Relaxed point defects in MoRu3 (P-6m2)

Each is one defect in a periodic cell, named by the atoms that it adds and removes. Nearby atoms may have rearranged, and its site needn't be the most stable one. Unless it was free, the lattice is the bulk crystal's, which may come from another functional.

Ga in place of one Mo atom (GaMo11Ru36), relaxed in r2SCAN:
48
Lattice="8.1855 4.7259 0 -8.1855 4.7259 0 27.285 0 8.6983" pbc="T T T"
Ga 0 0 0
Mo -4.056 2.341 0
Mo 4.056 2.341 0
Mo -1.322 2.359 0.004
Mo -5.481 4.691 0.004
Mo -2.729 4.726 0.024
Mo 0 4.769 0
Mo -1.382 7.127 0.004
Ru 5.464 1.577 2.214
Ru 8.19 1.58 2.244
Ru 1.369 3.931 2.206
Ru 4.097 3.946 2.206
Ru 12.273 3.944 2.214
Ru 2.72 6.301 2.206
Ru 5.459 6.295 2.244
Ru 10.908 6.302 2.244
Ru 6.819 8.657 2.214
Ru 6.821 3.936 2.261
Ru 9.552 3.94 2.261
Ru 8.183 6.302 2.261
Ru 9.565 2.372 4.349
Ru 12.274 2.366 4.343
Ru 17.72 2.372 4.349
Ru 13.643 4.726 4.349
Ru 16.371 4.721 4.343
Ru 19.1 4.726 4.312
Ru 12.283 7.091 4.343
Ru 13.643 9.434 4.349
Ru 15.011 2.366 4.355
Ru 8.186 4.726 4.386
Ru 10.914 4.721 4.355
Ru 15.002 7.091 4.355
Ru 17.733 3.94 6.437
Ru 20.464 3.936 6.437
Ru 19.102 6.302 6.437
Ru 19.096 1.58 6.454
Ru 21.821 1.577 6.484
Ru 15.012 3.944 6.484
Ru 23.188 3.946 6.492
Ru 25.916 3.931 6.492
Ru 16.377 6.302 6.454
Ru 21.826 6.295 6.454
Ru 24.565 6.301 6.492
Ru 20.466 8.657 6.484
Mo 28.607 2.359 8.694
Mo 30.014 4.726 8.674
Mo 32.766 4.691 8.694
Mo 28.667 7.127 8.694

Ga in place of one Ru atom (GaMo12Ru35), relaxed in r2SCAN:
48
Lattice="8.1855 4.7259 0 -8.1855 4.7259 0 27.285 0 8.6983" pbc="T T T"
Mo -1.341 2.377 0
Mo 1.368 2.361 0.004
Mo -5.457 4.699 0
Mo 2.729 4.726 0
Mo 5.457 4.731 0.004
Mo 8.186 4.726 0.013
Mo -1.388 7.102 0
Mo 1.36 7.086 0.004
Ru 5.453 1.567 2.228
Ru 8.183 1.574 2.233
Ru 1.365 3.943 2.223
Ru 4.088 3.937 2.223
Ru 6.816 3.935 2.177
Ru 9.555 3.935 2.177
Ru 12.287 3.939 2.228
Ru 2.732 6.298 2.223
Ru 5.457 6.304 2.233
Ru 8.185 6.308 2.177
Ru 10.916 6.3 2.233
Ru 6.816 8.672 2.228
Ru 12.274 2.366 4.349
Ru 17.748 2.378 4.347
Ga 8.186 4.726 4.349
Ru 16.371 4.721 4.349
Ru 19.1 4.726 4.336
Ru 21.808 4.73 4.347
Ru 12.283 7.092 4.349
Ru 17.742 7.07 4.347
Ru 14.994 2.378 4.351
Ru 10.934 4.73 4.351
Ru 13.643 4.726 4.362
Ru 15 7.07 4.351
Ru 19.099 1.578 6.465
Ru 21.824 1.572 6.475
Ru 15.006 3.943 6.475
Ru 17.74 3.946 6.471
Ru 20.455 3.939 6.471
Ru 23.187 3.935 6.522
Ru 25.926 3.935 6.522
Ru 16.373 6.3 6.465
Ru 19.104 6.293 6.471
Ru 21.826 6.3 6.465
Ru 24.557 6.308 6.522
Ru 20.469 8.662 6.475
Mo 23.196 2.361 8.694
Mo 24.557 4.726 8.686
Mo 27.285 4.731 8.694
Mo 23.188 7.087 8.694
